Relaxed structures: V(110) on BeAl2O4(100) (olivine structure)

The metal film is strained to fit the substrate, and the learned potential PET-MAD placed it. DFT then relaxed the substrate's upper half and the film's two nearest planes, with the rest of the film rigid.

The interface (32 Al, 16 Be, 64 O and 56 V atoms), relaxed in r2SCAN+rVV10:
168
Lattice="0 4.4155 0 -21.8559 0 0 0 0 27.2874" pbc="T T F"
O -19.043 3.331 5.5
O -16.476 3.33 5.5
O -13.579 3.331 5.5
O -11.011 3.33 5.5
O -8.115 3.331 5.5
O -5.548 3.33 5.5
O -2.651 3.331 5.5
O -0.084 3.33 5.5
Al -20.491 4.145 5.519
Al -15.027 4.145 5.519
Al -9.563 4.145 5.519
Al -4.099 4.145 5.519
Be -17.759 4.084 6.069
Be -12.295 4.084 6.069
Be -6.831 4.084 6.069
Be -1.367 4.084 6.069
O -17.759 1.17 6.333
O -12.295 1.17 6.333
O -6.831 1.17 6.333
O -1.367 1.17 6.333
O -20.491 1.15 6.449
O -15.027 1.15 6.449
O -9.563 1.15 6.449
O -4.099 1.15 6.449
Al -19.056 2.179 7.04
Al -16.462 2.179 7.04
Al -13.592 2.179 7.04
Al -10.998 2.179 7.04
Al -8.128 2.179 7.04
Al -5.534 2.179 7.04
Al -2.664 2.179 7.04
Al -0.07 2.179 7.04
O -17.759 3.322 7.7
O -12.295 3.322 7.7
O -6.831 3.322 7.7
O -1.367 3.322 7.7
O -20.491 3.178 7.851
O -15.027 3.178 7.851
O -9.563 3.178 7.851
O -4.099 3.178 7.851
Be -20.491 0.302 8.078
Be -15.027 0.302 8.078
Be -9.563 0.302 8.078
Be -4.099 0.302 8.078
O -21.761 1.089 8.639
O -19.221 1.089 8.639
O -16.297 1.089 8.639
O -13.757 1.089 8.639
O -10.833 1.089 8.639
O -8.293 1.089 8.639
O -5.369 1.089 8.639
O -2.829 1.089 8.639
Al -17.758 0.024 9.202
Al -12.294 0.024 9.202
Al -6.83 0.024 9.202
Al -1.366 0.024 9.202
Al -20.479 2.246 9.642
Al -15.027 2.229 9.611
Al -9.575 2.246 9.642
Al -4.099 2.225 9.663
O -19.01 3.315 10.214
O -16.453 3.309 10.178
O -13.601 3.309 10.178
O -11.045 3.315 10.214
O -8.136 3.29 10.216
O -5.551 3.279 10.234
O -2.648 3.279 10.234
O -0.063 3.29 10.216
Be -17.735 2.54 10.839
Be -12.32 2.54 10.839
Be -6.847 2.495 10.842
Be -1.352 2.495 10.842
O -17.72 0.995 10.946
O -12.335 0.995 10.946
O -6.847 0.937 10.963
O -1.352 0.937 10.963
O -15.027 1.183 11.121
O -4.1 1.112 11.222
O -20.454 1.153 11.189
O -9.602 1.153 11.189
Al -16.306 0.026 11.627
Al -13.749 0.026 11.626
Al -19.116 0.036 11.8
Al -10.94 0.036 11.801
Al -21.786 4.39 11.797
Al -8.27 4.391 11.797
Al -5.442 4.374 11.832
Al -2.758 4.373 11.832
O -6.869 3.295 12.344
O -1.331 3.294 12.344
O -17.672 3.393 12.315
O -12.384 3.393 12.315
O -20.413 3.428 12.564
O -9.642 3.429 12.565
O -4.1 3.388 12.631
Be -4.101 1.85 12.745
Be -20.436 1.898 12.717
Be -9.62 1.899 12.718
O -15.028 3.745 12.687
O -21.744 1.139 13.355
O -8.313 1.14 13.356
O -5.449 1.132 13.4
O -2.753 1.132 13.401
O -19.046 1.214 13.362
O -11.01 1.215 13.364
Be -15.029 2.555 13.645
Al -6.879 2.19 13.701
Al -1.322 2.189 13.7
Al -17.948 2.524 13.802
Al -12.111 2.524 13.803
O -16.315 1.76 14.117
O -13.744 1.76 14.117
V -21.57 0.672 15.398
V -8.49 0.672 15.397
V -15.03 0.603 15.523
V -5.681 0.674 15.519
V -2.52 0.674 15.519
V -4.103 2.991 15.546
V -18.24 0.335 15.587
V -11.819 0.335 15.588
V -19.887 2.913 15.701
V -10.173 2.913 15.701
V -16.536 2.886 15.844
V -13.524 2.886 15.844
V -7.126 3.037 16.045
V -1.078 3.036 16.045
V -19.737 0.662 17.458
V -16.632 0.651 17.538
V -13.43 0.651 17.538
V -10.324 0.662 17.458
V -4.103 0.728 17.453
V -7.207 0.741 17.633
V -0.999 0.741 17.632
V -21.188 2.926 17.633
V -18.224 2.852 17.585
V -15.031 2.885 17.635
V -11.837 2.852 17.585
V -8.874 2.925 17.633
V -5.531 2.935 17.615
V -2.674 2.935 17.615
V -21.276 0.703 19.534
V -18.154 0.703 19.534
V -15.031 0.703 19.534
V -11.909 0.703 19.534
V -8.787 0.703 19.534
V -5.665 0.703 19.534
V -2.542 0.703 19.534
V -19.715 2.91 19.534
V -16.592 2.91 19.534
V -13.47 2.91 19.534
V -10.348 2.91 19.534
V -7.226 2.91 19.534
V -4.103 2.91 19.534
V -0.981 2.91 19.534
V -19.715 0.703 21.639
V -16.592 0.703 21.639
V -13.47 0.703 21.639
V -10.348 0.703 21.639
V -7.226 0.703 21.639
V -4.103 0.703 21.639
V -0.981 0.703 21.639
V -21.276 2.91 21.639
V -18.154 2.91 21.639
V -15.031 2.91 21.639
V -11.909 2.91 21.639
V -8.787 2.91 21.639
V -5.665 2.91 21.639
V -2.542 2.91 21.639

The substrate's slab alone (32 Al, 16 Be and 64 O atoms), relaxed in r2SCAN+rVV10:
112
Lattice="0 4.4155 0 -21.8559 0 0 0 0 27.2874" pbc="T T F"
O -19.043 3.331 5.5
O -16.476 3.33 5.5
O -13.579 3.331 5.5
O -11.011 3.33 5.5
O -8.115 3.331 5.5
O -5.548 3.33 5.5
O -2.651 3.331 5.5
O -0.084 3.33 5.5
Al -20.491 4.145 5.519
Al -15.027 4.145 5.519
Al -9.563 4.145 5.519
Al -4.099 4.145 5.519
Be -17.759 4.084 6.069
Be -12.295 4.084 6.069
Be -6.831 4.084 6.069
Be -1.367 4.084 6.069
O -17.759 1.17 6.333
O -12.295 1.17 6.333
O -6.831 1.17 6.333
O -1.367 1.17 6.333
O -20.491 1.15 6.449
O -15.027 1.15 6.449
O -9.563 1.15 6.449
O -4.099 1.15 6.449
Al -19.056 2.179 7.04
Al -16.462 2.179 7.04
Al -13.592 2.179 7.04
Al -10.998 2.179 7.04
Al -8.128 2.179 7.04
Al -5.534 2.179 7.04
Al -2.664 2.179 7.04
Al -0.07 2.179 7.04
O -17.759 3.322 7.7
O -12.295 3.322 7.7
O -6.831 3.322 7.7
O -1.367 3.322 7.7
O -20.491 3.178 7.851
O -15.027 3.178 7.851
O -9.563 3.178 7.851
O -4.099 3.178 7.851
Be -20.491 0.302 8.078
Be -15.027 0.302 8.078
Be -9.563 0.302 8.078
Be -4.099 0.302 8.078
O -21.761 1.089 8.639
O -19.221 1.089 8.639
O -16.297 1.089 8.639
O -13.757 1.089 8.639
O -10.833 1.089 8.639
O -8.293 1.089 8.639
O -5.369 1.089 8.639
O -2.829 1.089 8.639
Al -17.758 0.024 9.202
Al -12.294 0.024 9.202
Al -6.83 0.024 9.202
Al -1.366 0.024 9.202
Al -20.491 2.226 9.655
Al -15.027 2.226 9.655
Al -9.563 2.226 9.655
Al -4.099 2.226 9.655
O -19.029 3.295 10.2
O -16.489 3.295 10.2
O -13.565 3.295 10.2
O -11.025 3.295 10.2
O -8.101 3.295 10.2
O -5.561 3.295 10.2
O -2.637 3.295 10.2
O -0.097 3.295 10.2
Be -17.759 2.507 10.757
Be -12.295 2.507 10.757
Be -6.831 2.507 10.757
Be -1.367 2.507 10.757
O -17.759 0.968 10.988
O -12.295 0.968 10.988
O -6.831 0.968 10.988
O -1.367 0.968 10.988
O -20.491 1.109 11.143
O -15.027 1.109 11.143
O -9.563 1.109 11.143
O -4.099 1.109 11.143
Al -21.789 4.383 11.8
Al -19.192 4.383 11.8
Al -16.325 4.383 11.8
Al -13.728 4.383 11.8
Al -10.861 4.383 11.8
Al -8.264 4.383 11.8
Al -5.397 4.383 11.8
Al -2.801 4.383 11.8
O -17.759 3.355 12.393
O -12.295 3.355 12.393
O -6.831 3.355 12.393
O -1.367 3.355 12.393
O -20.491 3.373 12.506
O -15.027 3.373 12.506
O -9.563 3.373 12.506
O -4.099 3.373 12.506
Be -20.491 1.873 12.776
Be -15.027 1.873 12.776
Be -9.563 1.873 12.776
Be -4.099 1.873 12.776
O -21.775 1.119 13.341
O -19.207 1.119 13.341
O -16.311 1.119 13.341
O -13.743 1.119 13.341
O -10.847 1.119 13.341
O -8.279 1.119 13.341
O -5.383 1.119 13.341
O -2.815 1.119 13.341
Al -17.759 1.933 13.319
Al -12.295 1.933 13.319
Al -6.831 1.933 13.319
Al -1.367 1.933 13.319

The strained film alone (56 V atoms), relaxed in r2SCAN+rVV10:
56
Lattice="0 4.4155 0 -21.8559 0 0 0 0 27.2874" pbc="T T F"
V -21.508 0.605 15.974
V -18.386 0.605 15.974
V -15.264 0.605 15.974
V -12.141 0.605 15.974
V -9.019 0.605 15.974
V -5.897 0.605 15.974
V -2.775 0.605 15.974
V -19.947 2.813 15.974
V -16.825 2.813 15.974
V -13.702 2.813 15.974
V -10.58 2.813 15.974
V -7.458 2.813 15.974
V -4.336 2.813 15.974
V -1.213 2.813 15.974
V -19.947 0.605 17.793
V -16.824 0.605 17.793
V -13.702 0.605 17.793
V -10.58 0.605 17.793
V -7.458 0.605 17.793
V -4.335 0.605 17.793
V -1.213 0.605 17.793
V -21.508 2.813 17.793
V -18.386 2.813 17.793
V -15.263 2.813 17.793
V -12.141 2.813 17.793
V -9.019 2.813 17.793
V -5.896 2.813 17.793
V -2.774 2.813 17.793
V -21.508 0.605 19.776
V -18.386 0.605 19.776
V -15.263 0.605 19.776
V -12.141 0.605 19.776
V -9.019 0.605 19.776
V -5.896 0.605 19.776
V -2.774 0.605 19.776
V -19.947 2.812 19.776
V -16.824 2.812 19.776
V -13.702 2.812 19.776
V -10.58 2.812 19.776
V -7.458 2.812 19.776
V -4.335 2.812 19.776
V -1.213 2.812 19.776
V -19.947 0.605 21.88
V -16.824 0.605 21.88
V -13.702 0.605 21.88
V -10.58 0.605 21.88
V -7.458 0.605 21.88
V -4.335 0.605 21.88
V -1.213 0.605 21.88
V -21.508 2.812 21.88
V -18.386 2.812 21.88
V -15.263 2.812 21.88
V -12.141 2.812 21.88
V -9.019 2.812 21.88
V -5.896 2.812 21.88
V -2.774 2.812 21.88
